Relaxed structures: amorphous SiO2/HfO2 with an oxide layer of 50% Bi and 50% Ta

Each slab has the added oxide between SiO2 below and HfO2 above. Learned potentials melted, quenched and relaxed it. DFT then relaxed only its middle, for up to 12 steps.

A slab (Bi4Hf24O112Si24Ta4), relaxed in r2SCAN:
168
Lattice="10.5 0 0 0 10.5 0 0 0 30" pbc="T T F"
O 4.05 3.231 5.404
O 6.595 4.036 5.476
O 1.349 4.02 5.656
O 7.47 6.649 5.667
O 6.12 1.372 5.813
O 5.039 7.69 5.822
O 3.249 5.728 5.886
Si 5.555 2.891 5.988
O 6.96 9.418 6.023
Si 2.902 4.169 6.136
O 9.084 4.483 6.075
Si 7.578 5.099 6.241
Si 6.583 7.89 6.303
O 8.576 0.774 6.495
Si 0.034 3.964 6.641
Si 7.029 0.372 6.749
Si 3.808 7.034 6.651
O 2.605 8.134 6.76
O 0.008 2.388 7.028
O 0.534 10.145 6.992
Si 9.966 0.881 7.305
O 5.448 2.96 7.595
Si 1.488 8.949 7.646
O 2.979 3.756 7.728
O 0.316 5.029 7.832
O 6.995 5.216 7.776
O 6.71 7.757 7.927
O 4.504 6.445 8.025
O 0.514 7.755 8.202
O 6.599 0.377 8.374
Si 6.077 6.374 8.494
Si 4.164 3.02 8.552
O 2.411 9.719 8.732
O 9.461 0.794 8.835
Si 0.559 6.25 8.843
O 3.743 1.508 8.96
Si 7.852 0.801 9.443
O 7.448 2.353 9.608
Si 2.982 0.329 9.738
O 1.923 6.1 9.707
O 9.575 6.092 9.666
O 5.012 3.792 9.783
O 6.705 6.474 9.987
Si 6.489 3.337 10.437
Si 8.174 5.915 10.52
O 1.805 0.951 10.679
O 4.072 10.188 10.697
O 7.689 0.001 10.841
O 3.957 7.644 10.799
O 7.605 4.424 10.902
Si 2.643 6.723 11.027
O 5.923 2.541 11.741
Si 4.401 8.966 11.686
O 2.062 3.346 11.814
O 1.474 7.571 11.777
O 8.588 6.626 11.894
Si 2.018 1.752 12.065
O 3.148 5.623 12.086
O 5.911 9.17 12.102
Si 7.395 10.091 12.437
O 3.442 1.375 12.771
Si 2.623 4.374 12.936
O 8.88 0.476 12.989
O 3.346 8.917 13.003
O 0.812 1.515 13.105
Si 1.805 8.314 13.185
O 7.986 8.786 13.221
Si 8.297 7.243 13.341
O 0.705 9.482 13.319
Ta 5.114 2.245 13.39
Si 10.325 0.322 13.604
O 6.477 0.585 13.56
O 3.906 3.764 13.733
O 1.481 4.696 14.032
O 7.142 6.358 14.065
O 9.646 7.132 14.26
O 6.376 3.288 14.375
O 1.778 7.333 14.474
Ta 0.371 5.896 15.03
O 4.657 1.31 15.141
O 9.414 4.64 15.111
Hf 7.458 4.756 15.107
O 10.478 0.471 15.275
Bi 2.631 0.418 15.453
Ta 6.417 0.338 15.575
O 8.078 9.905 15.851
Bi 4.024 7.459 16.235
O 5.458 9.434 16.239
O 6.837 1.716 16.738
Bi 4.2 3.591 16.654
O 6.587 5.278 16.744
O 2.677 9.104 16.747
O 2.474 2.022 16.774
O 3.2 5.474 16.844
O 0.619 5.958 16.842
Ta 9.653 10.232 16.869
O 10.387 8.648 17.244
O 0.509 0.461 18.15
O 5.024 7.304 18.161
O 8.488 0.363 18.398
O 0.509 3.628 18.544
O 5.595 3.551 18.492
Hf 1.694 5.326 18.465
Bi 6.634 8.851 18.523
O 3.052 3.66 18.59
O 8.069 6.964 18.61
O 5.684 0.333 18.671
O 8.182 3.687 18.662
O 2.42 7.248 18.717
Hf 1.708 9.129 18.654
O 2.918 0.256 18.811
Hf 6.915 5.305 18.751
Hf 6.88 1.941 18.878
Hf 1.732 2.003 18.873
O 0.125 5.715 19.837
O 0.107 8.915 19.937
Hf 9.612 3.772 20.065
O 5.414 5.54 20.13
Hf 4.028 7.193 20.076
Hf 9.321 7.24 20.144
Hf 4.352 0.21 20.2
Hf 9.533 0.221 20.168
Hf 4.33 3.728 20.208
O 0.191 1.895 20.311
O 5.332 8.83 20.261
O 8.148 1.861 20.548
O 5.462 2.014 20.463
O 2.872 5.395 20.521
O 2.899 2.056 20.599
O 8.178 5.395 20.611
O 2.833 8.955 20.562
O 8.152 9.022 20.568
O 4.028 0.207 22.246
O 9.277 0.208 22.239
O 4.026 3.704 22.247
O 9.275 3.705 22.242
O 4.023 7.202 22.241
O 9.273 7.203 22.235
O 1.498 0.207 22.44
O 6.745 0.203 22.437
O 1.496 3.704 22.441
O 6.745 3.702 22.439
O 1.492 7.205 22.43
O 6.743 7.204 22.429
Hf 2.612 1.956 22.731
Hf 7.861 1.953 22.724
Hf 2.609 5.456 22.724
Hf 7.859 5.454 22.718
Hf 2.609 8.954 22.722
Hf 7.859 8.953 22.716
Hf 0.023 0.203 23.827
Hf 5.274 0.201 23.831
Hf 0.02 3.704 23.83
Hf 5.273 3.702 23.832
Hf 0.02 7.204 23.822
Hf 5.272 7.201 23.825
O 3.975 1.957 24.21
O 9.224 1.956 24.202
O 1.165 5.457 24.248
O 3.974 5.457 24.202
O 6.417 5.455 24.246
O 9.222 5.459 24.198
O 6.419 8.949 24.247
O 1.167 8.951 24.247
O 3.975 8.952 24.197
O 9.225 8.955 24.192
O 1.166 1.955 24.254
O 6.418 1.951 24.251

A slab (Bi4Hf24O112Si24Ta4), relaxed in r2SCAN:
168
Lattice="10.5 0 0 0 10.5 0 0 0 30" pbc="T T F"
O 5.556 5.339 5.422
O 2.915 6.08 5.449
O 4.749 7.971 5.543
O 3.831 10.454 5.462
O 6.627 9.704 5.566
O 1.243 9.675 5.697
Si 4.431 6.442 5.928
O 7.293 3.114 5.974
O 9.223 9.119 5.964
Si 5.069 9.499 6.001
O 1.045 4.351 6.083
O 0.517 7.113 6.081
Si 2.395 0.167 6.26
O 1.891 1.73 6.315
Si 1.555 5.878 6.339
O 9.864 2.401 6.386
Si 6.113 4.17 6.421
Si 0.204 8.68 6.473
Si 7.862 9.688 6.642
Si 0.844 2.901 6.819
O 4.822 3.277 6.893
Si 8.362 2.306 6.952
O 8.015 0.734 7.131
O 4.457 6.346 7.542
O 5.171 9.845 7.601
O 2.683 10.059 7.747
O 6.718 4.893 7.76
O 1.917 5.953 7.92
O 7.599 8.615 7.857
O 0.293 8.938 8.08
O 8.348 3.036 8.423
O 0.941 3.118 8.433
Si 4.509 2.993 8.473
Si 3.371 5.82 8.605
Si 4.021 10.445 8.582
O 3.85 1.557 8.672
Si 7.117 3.914 9.003
O 3.652 4.265 9.022
O 5.902 2.884 9.275
Si 7.747 8.618 9.462
Si 0.295 8.804 9.688
O 3.631 6.78 9.885
O 7.337 7.144 9.946
Si 0.731 3.191 10.04
O 4.009 9.841 10.041
O 9.227 8.902 10.061
O 6.817 9.761 10.14
O 0.957 7.451 10.312
O 1.051 10.071 10.337
O 7.309 4.618 10.428
O 1.183 4.689 10.472
O 9.493 5.886 10.633
O 1.754 2.115 10.689
O 9.777 2.73 10.677
Si 7.944 6.008 10.913
Si 0.519 6.055 11.049
Si 1.354 0.732 11.422
Si 3.973 6.982 11.445
Si 3.9 9.923 11.64
Si 6.897 10.217 11.7
O 7.925 0.957 11.813
O 5.538 7.116 11.783
Si 9.257 1.905 12.022
O 3.459 8.417 12.07
O 2.703 0.332 12.242
O 3.36 5.737 12.225
O 5.336 10.481 12.184
O 0.053 0.94 12.371
O 7.766 6.314 12.52
O 0.749 6.096 12.648
O 7.345 8.926 12.589
Si 6.662 7.47 12.889
O 8.95 2.931 13.198
Ta 2.254 5.558 13.794
O 6.057 4.093 14.027
O 3.002 3.881 14.222
O 6.13 7.448 14.414
Bi 8.025 4.121 14.634
O 3.012 6.934 14.681
Hf 4.656 3.305 15.139
Bi 4.458 8.661 15.11
O 9.376 9.352 15.096
O 0.956 5.247 15.302
O 4.757 1.45 15.741
O 7.307 2.611 15.905
Bi 0.726 9.376 15.906
O 6.223 9.835 15.857
Bi 7.853 8.626 16.346
Hf 6.442 1.182 16.82
O 4.531 4.01 16.957
O 0.215 7.46 16.974
O 4.269 7.807 16.984
Ta 0.656 5.634 17.062
O 9.687 4.51 17.218
O 8.096 0.052 17.397
O 0.363 0.254 17.367
O 2.199 5.215 18.226
Hf 9.49 0.655 18.745
O 5.499 1.703 18.666
O 8.085 2.367 18.726
Hf 3.932 4.086 18.794
O 7.686 8.425 18.796
O 2.993 2.132 18.934
Hf 4.163 7.772 18.91
O 2.776 9.572 18.852
O 0.12 2.43 18.951
O 7.973 5.828 19.012
O 4.96 5.858 19.023
O 5.266 9.51 18.98
O 10.429 5.931 19.129
Hf 9.229 3.998 19.193
O 10.132 9.095 19.224
Ta 3.958 0.521 19.445
Ta 9.118 7.412 19.583
O 2.525 7.426 20.13
O 7.863 0.399 20.349
Hf 6.768 2.19 20.316
Hf 1.463 2.318 20.423
Hf 1.463 5.725 20.437
Hf 6.498 5.66 20.396
Hf 6.733 9.239 20.421
Hf 1.321 9.283 20.385
O 2.607 4.091 20.533
O 5.302 3.854 20.567
O 7.786 3.967 20.682
O 0.165 0.549 20.756
O 5.373 7.571 20.798
O 2.668 0.524 20.863
O 5.296 0.563 20.919
O 0.062 4.034 20.882
O 0.136 7.504 20.978
O 7.976 7.493 21.056
O 1.226 2.255 22.529
O 6.476 2.256 22.527
O 1.227 5.756 22.531
O 6.477 5.757 22.528
O 1.23 9.25 22.533
O 6.478 9.253 22.529
O 3.949 2.263 22.722
O 9.199 2.254 22.721
O 3.948 5.766 22.724
O 9.2 5.758 22.725
O 3.949 9.261 22.724
O 9.201 9.255 22.724
Hf 5.064 0.511 23.01
Hf 10.315 0.506 23.011
Hf 5.064 4.014 23.01
Hf 10.314 4.007 23.011
Hf 5.067 7.513 23.013
Hf 10.318 7.507 23.016
Hf 2.479 2.262 24.112
Hf 7.727 2.255 24.111
Hf 2.479 5.762 24.116
Hf 7.729 5.756 24.113
Hf 2.482 9.26 24.117
Hf 7.73 9.255 24.113
O 1.183 0.512 24.486
O 3.625 0.513 24.535
O 6.432 0.51 24.485
O 8.874 0.505 24.535
O 1.183 4.012 24.486
O 3.625 4.013 24.537
O 6.433 4.01 24.485
O 8.874 4.004 24.534
O 1.188 7.506 24.492
O 3.631 7.514 24.543
O 6.437 7.507 24.487
O 8.879 7.507 24.541

A slab (Bi4Hf24O112Si24Ta4), relaxed in r2SCAN:
168
Lattice="10.5 0 0 0 10.5 0 0 0 30" pbc="T T F"
O 7.792 6.409 5.419
O 9.318 0.576 5.532
O 5.131 6.697 5.527
O 4.4 3.028 5.609
O 6.5 4.325 5.572
O 0.735 9.336 5.556
O 9.634 3.344 5.702
O 1.735 3.892 5.794
O 2.828 7.731 5.816
O 7.236 1.981 5.857
O 10.344 5.91 5.91
Si 6.416 5.857 5.993
Si 8.843 1.992 6.192
Si 5.953 2.95 6.173
O 9.013 8.357 6.172
Si 0.259 4.372 6.313
Si 9.833 9.723 6.268
Si 9.035 6.769 6.374
Si 2.049 9.017 6.414
Si 3.193 3.701 6.522
O 2.794 10.474 6.521
Si 3.943 6.858 6.629
O 3.531 5.275 7.003
O 3.059 2.506 7.644
O 6.294 5.914 7.623
O 9.304 1.963 7.761
O 5.747 2.725 7.762
Si 2.815 0.906 7.874
O 0.318 4.396 7.94
O 8.743 6.346 7.947
O 4.352 7.884 7.865
O 1.593 8.544 7.896
O 9.842 10.011 7.869
Si 10.226 0.905 8.595
O 1.346 0.961 8.565
Si 7.461 5.685 8.725
O 3.918 0.04 8.759
O 7.516 4.09 9.042
Si 4.277 8.941 9.121
Si 6.229 3.105 9.251
O 1.448 6.405 9.333
Si 0.623 5.015 9.376
Si 1.623 8.002 9.398
O 6.454 1.703 9.975
O 7.003 6.511 10.011
O 3.062 8.396 10.049
O 5.673 8.856 10.009
O 9.698 1.042 10.136
O 5.167 3.995 10.127
O 1.542 3.943 10.17
O 0.453 8.753 10.174
O 9.796 5.293 10.295
O 8.315 8.739 10.427
Si 6.911 7.977 10.656
Si 9.748 8.67 11.228
Si 9.327 0.93 11.733
Si 1.932 4.104 11.73
Si 4.902 4.203 11.719
Bi 5.827 0.917 11.77
O 3.393 4.785 11.887
Si 9.861 5.711 11.879
O 9.972 7.312 12.058
O 7.805 1.124 12.237
O 9.792 9.937 12.199
O 6.827 7.66 12.255
O 2.1 2.677 12.443
O 0.74 5.015 12.428
O 5.22 2.807 12.495
O 5.832 5.28 12.471
O 10.145 2 12.606
O 8.435 5.381 12.569
Si 7.06 6.191 12.975
Si 1.006 2.039 13.492
O 1.504 0.574 13.91
O 3.344 8.904 14.401
O 7.038 6.358 14.568
O 0.851 3.033 14.733
Bi 6.215 3.195 15.005
O 0.357 8.7 15.001
O 5.855 1.042 15.148
Ta 2.049 9.746 15.185
Bi 2.326 4.403 15.298
O 4.124 2.876 15.36
O 0.88 6.03 15.913
Bi 7.106 9.631 16.005
O 2.92 0.548 16.38
Ta 7.167 6.244 16.527
O 8.817 7.428 16.522
Ta 0.204 7.573 16.49
O 5.583 5.126 16.622
Ta 4.541 1.444 16.7
O 8.442 4.721 16.712
O 6.218 7.883 16.991
O 1.819 8.721 16.995
O 6.108 2.711 17.056
O 2.099 3.658 17.145
O 8.557 10.11 17.429
O 5.516 10.355 17.38
O 4.189 2.283 18.505
Hf 5.581 4.22 18.477
O 7.182 5.8 18.517
Hf 8.984 4.348 18.597
O 0.104 7.886 18.634
O 0.321 5.358 18.665
O 10.449 2.839 18.865
O 3.765 7.731 18.865
Hf 1.808 4.012 19.003
O 3.705 4.875 18.959
Hf 2.024 8.977 19.008
Hf 5.343 9.085 19.031
O 7.338 3.222 19.117
Hf 9.115 9.329 19.138
O 7.268 8.455 19.266
O 0.58 10.356 19.437
O 3.471 10.238 19.468
O 5.8 0.329 20.113
O 8.754 0.421 20.254
Hf 3.988 1.463 20.346
Hf 0.041 1.567 20.378
O 5.62 5.466 20.409
O 8.922 5.518 20.354
Hf 3.796 6.382 20.404
Hf 0.209 6.566 20.384
Hf 7.229 6.738 20.399
Hf 7.234 1.765 20.469
O 2.044 2.432 20.578
O 1.92 5.41 20.645
O 1.869 7.99 20.784
O 5.438 2.757 20.923
O 5.385 7.976 20.878
O 9.142 8.021 20.883
O 9.004 2.776 21.007
O 0.234 1.565 22.534
O 3.732 1.566 22.534
O 7.233 1.567 22.536
O 0.234 6.817 22.526
O 3.735 6.818 22.526
O 7.236 6.818 22.528
O 0.235 4.092 22.724
O 3.731 4.092 22.721
O 7.233 4.094 22.724
O 0.234 9.344 22.724
O 3.739 9.345 22.723
O 7.237 9.346 22.72
Hf 1.982 2.975 23.016
Hf 5.482 2.978 23.014
Hf 8.983 2.977 23.015
Hf 1.986 8.229 23.007
Hf 5.487 8.229 23.007
Hf 8.985 8.229 23.01
Hf 0.235 0.312 24.118
Hf 3.737 0.313 24.117
Hf 7.236 0.313 24.117
Hf 0.235 5.565 24.111
Hf 3.733 5.565 24.11
Hf 7.234 5.566 24.111
O 1.982 1.605 24.492
O 5.48 1.61 24.49
O 8.986 1.608 24.49
O 1.985 4.415 24.541
O 5.482 4.42 24.535
O 8.983 4.418 24.539
O 1.983 6.858 24.479
O 5.484 6.861 24.481
O 8.987 6.859 24.483
O 1.987 9.663 24.537
O 5.489 9.666 24.539
O 8.983 9.664 24.542

A slab (Bi4Hf24O112Si24Ta4), relaxed in r2SCAN:
168
Lattice="10.5 0 0 0 10.5 0 0 0 30" pbc="T T F"
O 3.676 7.601 5.323
O 5.307 5.463 5.538
O 3.082 10.198 5.456
O 2.122 2.226 5.619
O 2.661 4.949 5.613
O 0.123 4.007 5.814
O 5.762 9.239 5.829
Si 3.829 6.07 5.92
O 0.396 0.261 6.047
Si 4.127 9.036 6.002
O 7.866 4.524 6.072
O 7.292 7.121 6.063
O 8.358 9.813 6.126
Si 1.979 0.696 6.195
O 8.884 2.026 6.172
Si 1.704 3.715 6.176
Si 6.698 5.622 6.419
Si 9.169 3.607 6.497
Si 7.172 8.71 6.495
Si 9.377 0.523 6.625
O 3.804 6.419 7.503
O 4.008 9.13 7.618
O 2.336 0.606 7.79
O 1.901 3.538 7.779
O 6.119 5.39 7.97
O 9.402 3.874 8.082
O 7.287 8.563 8.129
O 9.405 0.626 8.252
O 8.967 6.445 8.366
Si 3.455 10.267 8.614
Si 4.685 5.792 8.694
Si 9.754 5.168 8.987
O 0.86 5.498 9.039
Si 8.414 7.812 9.04
O 4.608 0.813 9.136
Si 2.075 4.371 9.126
O 3.682 4.585 9.182
O 9.572 8.866 9.439
Si 9.712 10.467 9.668
O 2.962 9.43 9.914
O 4.813 6.63 10.045
O 0.622 0.222 10.41
O 9.192 4.788 10.414
O 1.62 3.617 10.497
O 7.761 7.373 10.477
O 8.669 0.705 10.644
Si 4.949 1.17 10.715
O 6.422 1.763 11.02
O 3.979 2.326 11.31
Si 3.425 9.338 11.476
O 2.53 5.872 11.553
Si 4.365 6.406 11.636
O 4.744 10.306 11.579
Si 7.854 1.555 11.722
Si 1.707 4.546 11.829
Si 0.808 0.164 12.026
Si 9.082 4.508 11.964
Si 7.414 7.087 12.04
O 4.675 4.799 12.143
O 3.712 7.894 12.067
O 8.436 3.027 12.187
O 5.875 6.856 12.329
O 2.24 10.023 12.366
O 0.165 4.433 12.544
Si 4.102 3.362 12.555
O 8.285 5.763 12.585
O 0.665 1.644 12.652
O 10.145 9.742 12.701
O 7.88 8.388 12.931
O 7.854 0.6 13.043
O 2.503 3.674 12.998
Si 8.684 9.718 13.388
O 4.881 2.662 13.781
Ta 0.716 2.793 14.186
O 8.78 9.568 15.009
O 9.87 1.985 15.109
O 2.123 2.096 15.123
O 0.595 4.511 15.187
Hf 5.684 2.01 15.441
O 6.375 0.206 15.567
O 6.85 6.775 15.802
O 6.772 3.582 16.077
Hf 6.867 8.817 16.088
Bi 9.454 0.394 16.701
O 4.304 1.877 16.786
Bi 3.734 6.913 16.764
O 1.057 0.091 16.913
O 8.905 5.196 16.891
Ta 6.945 5.258 16.896
Hf 2.341 1.596 17.04
Ta 0.287 4.971 16.966
O 1.345 6.421 17.158
O 5.146 8.557 17.163
O 5.024 5.351 17.271
O 8.218 8.973 17.416
O 1.274 3.339 17.51
O 3.468 7.227 18.836
O 7.092 4.851 18.878
O 2.709 2.014 19.048
Bi 1.247 8.634 19.029
O 6.884 2.213 19.108
Bi 4.862 3.356 19.099
O 10.29 4.694 19.111
O 6.654 7.407 19.112
O 9.895 7.397 19.128
O 3.344 9.966 19.07
O 9.9 10.047 19.127
O 10.141 2.216 19.222
O 2.843 4.572 19.343
O 6.591 9.982 19.271
Hf 4.968 8.704 19.386
Hf 8.299 8.649 19.498
Hf 8.454 3.33 19.614
Ta 1.318 3.359 19.676
Hf 3.116 0.662 20.673
Hf 10.094 0.747 20.738
Hf 6.607 0.848 20.704
O 4.794 1.892 20.704
Hf 3.208 6.076 20.659
Hf 6.642 6.083 20.661
Hf 10.107 6.125 20.697
O 1.452 7.115 20.705
O 4.88 7.239 20.919
O 4.99 4.687 20.971
O 8.333 7.188 21.049
O 1.338 9.917 21.036
O 1.356 1.988 21.053
O 8.396 1.95 21.081
O 8.393 4.655 21.127
O 1.198 4.6 21.2
O 4.842 9.91 21.171
O 8.37 9.917 21.17
O 3.111 0.534 22.813
O 6.612 0.537 22.807
O 10.102 0.536 22.81
O 3.113 5.786 22.817
O 6.616 5.789 22.819
O 10.105 5.787 22.821
O 3.116 3.257 23.006
O 6.613 3.26 23.011
O 10.111 3.26 23.009
O 3.115 8.507 23.009
O 6.617 8.506 23.012
O 10.114 8.507 23.009
Hf 1.364 4.374 23.298
Hf 4.864 4.373 23.3
Hf 8.362 4.377 23.303
Hf 1.363 9.622 23.294
Hf 4.867 9.621 23.293
Hf 8.364 9.623 23.293
Hf 3.114 1.784 24.396
Hf 6.612 1.783 24.396
Hf 10.11 1.786 24.395
Hf 3.115 7.037 24.401
Hf 6.616 7.036 24.406
Hf 10.113 7.037 24.405
O 1.356 0.489 24.766
O 4.866 0.487 24.766
O 8.359 0.49 24.767
O 1.365 2.93 24.818
O 4.861 2.929 24.825
O 8.362 2.932 24.825
O 1.365 5.74 24.773
O 4.864 5.739 24.775
O 8.361 5.74 24.783
O 1.364 8.182 24.823
O 4.865 8.181 24.823
O 8.367 8.185 24.828

A slab (Bi4Hf24O112Si24Ta4), relaxed in r2SCAN:
168
Lattice="10.5 0 0 0 10.5 0 0 0 30" pbc="T T F"
O 2.317 4.683 5.332
O 4.77 3.497 5.526
O 10.159 4.002 5.495
O 4.715 6.122 5.603
O 7.372 3.883 5.884
Si 3.841 4.795 5.925
O 1.594 2.268 6.106
Si 1.159 3.825 6.121
O 6.919 7.622 6.136
O 6.469 1.469 6.358
Si 6.066 3.047 6.409
Si 8.874 3.632 6.446
O 2.811 0.039 6.478
O 8.157 9.908 6.479
Si 5.41 7.195 6.613
O 8.982 2.022 6.74
O 4.389 8.449 6.681
O 9.612 7.793 6.893
Si 7.846 0.887 7.035
Si 8.081 8.376 7.02
Si 2.26 1.358 7.255
Si 3.17 9.232 7.372
O 3.602 4.779 7.524
O 1.856 8.238 7.538
O 1.033 4.197 7.707
O 8.996 4.578 7.769
O 5.712 3.369 7.981
Si 0.318 7.854 8.014
O 3.384 2.216 8.067
O 5.585 6.609 8.128
O 1.217 0.791 8.357
Si 4.162 3.597 8.466
O 7.768 0.681 8.621
Si 10.361 4.846 8.621
O 7.567 8.204 8.58
O 3.718 9.927 8.748
O 0.245 6.421 8.787
O 10.392 9.069 8.99
Si 6.399 7.342 9.3
Si 0.481 0.049 9.595
Si 8.127 1.311 10.03
O 8.071 2.943 10.026
O 4.103 3.772 10.04
O 10.331 4.209 10.085
O 5.43 8.364 10.086
O 9.666 0.754 10.205
Si 4.001 9.163 10.183
O 6.895 6.23 10.338
O 2.792 8.046 10.45
O 1.476 0.159 10.975
Si 9.078 3.754 11.005
O 7.095 0.807 11.115
O 2.512 5.358 11.205
Si 3.293 3.918 11.431
O 4.305 10.209 11.353
Si 2.621 6.927 11.643
O 2.298 2.624 11.657
O 8.595 5.049 11.834
Si 7.532 6.282 11.838
O 8.195 7.769 11.944
O 9.537 2.635 12.038
Si 1.903 1.168 12.251
Bi 6.211 9.947 12.328
O 1.239 7.156 12.54
Bi 9.87 8.853 12.526
O 3.91 7.194 12.575
O 4.299 4.018 12.672
O 6.486 6.057 13.02
O 8.767 0.163 13.243
O 0.628 1.205 13.3
Si 9.529 1.597 13.259
O 2.971 0.674 13.422
O 5.653 1.034 13.659
Hf 4.622 5.727 13.666
O 2.532 5.489 14.208
O 9.883 7.737 14.305
Si 4.277 0.674 14.373
Ta 0.999 6.427 14.407
O 9.006 2.554 14.455
O 4.47 9.729 15.135
O 10.462 5.059 15.242
O 4.845 6.239 15.525
O 4.087 1.718 15.67
O 1.681 7.656 15.689
Hf 9.083 3.801 15.913
O 6.494 8.215 16.199
O 7.845 5.332 16.272
Bi 8.761 7.792 16.542
Si 5.237 9.212 16.502
Bi 1.732 1.454 16.556
O 5.56 3.983 16.646
O 9.024 10.012 16.614
O 7.572 2.132 16.762
Ta 5.643 2.202 16.833
O 10.154 2.339 16.948
Hf 6.065 6.043 16.989
O 4.094 8.353 17.302
O 5.675 0.027 17.415
Ta 2.174 8.022 17.477
O 1.935 10.071 17.601
Ta 8.921 0.952 17.683
O 2.518 6.176 17.943
O 0.213 7.754 18.089
O 7.482 7.181 18.287
O 2.227 2.158 18.435
O 5.18 2.266 18.602
O 5.12 5.883 18.792
O 10.348 0.556 18.929
O 7.441 3.863 19.085
O 7.81 0.523 19.185
O 10.436 3.962 19.228
O 2.38 8.158 19.506
Hf 1.983 0.203 19.683
Hf 3.34 6.328 19.689
O 3.878 0.069 19.809
Hf 5.771 0.381 19.765
Hf 1.705 3.55 19.886
Hf 5.632 3.909 19.958
O 3.61 4.294 19.984
Hf 0.206 7.505 20.077
Hf 7.466 7.364 20.239
O 8.996 8.693 20.282
Hf 8.849 4.055 20.4
O 9.205 6.135 20.41
O 1.47 5.757 20.612
Hf 9.361 0.252 20.719
O 6.321 9.093 20.679
O 1.385 1.861 20.823
O 0.76 9.458 20.82
O 6.065 2.093 20.856
O 9.176 2.163 20.943
O 6.498 5.57 20.883
O 2.549 0.367 22.437
O 7.8 0.36 22.445
O 2.547 3.869 22.442
O 7.798 3.866 22.445
O 2.542 7.376 22.439
O 7.794 7.365 22.444
O 0.023 0.368 22.632
O 5.274 0.366 22.638
O 0.021 3.869 22.633
O 5.274 3.867 22.639
O 0.018 7.369 22.633
O 5.269 7.367 22.636
Hf 1.139 2.118 22.923
Hf 6.389 2.116 22.931
Hf 1.135 5.62 22.924
Hf 6.386 5.619 22.93
Hf 1.138 9.118 22.921
Hf 6.387 9.117 22.929
Hf 3.802 0.365 24.023
Hf 9.057 0.364 24.025
Hf 3.802 3.866 24.026
Hf 9.054 3.866 24.026
Hf 3.799 7.368 24.024
Hf 9.052 7.367 24.026
O 2.51 2.119 24.394
O 7.763 2.119 24.4
O 10.203 2.115 24.446
O 2.507 5.622 24.395
O 7.76 5.619 24.399
O 10.2 5.617 24.448
O 2.509 9.123 24.395
O 7.76 9.116 24.402
O 10.202 9.117 24.448
O 4.95 2.116 24.451
O 4.947 5.617 24.452
O 4.95 9.115 24.451
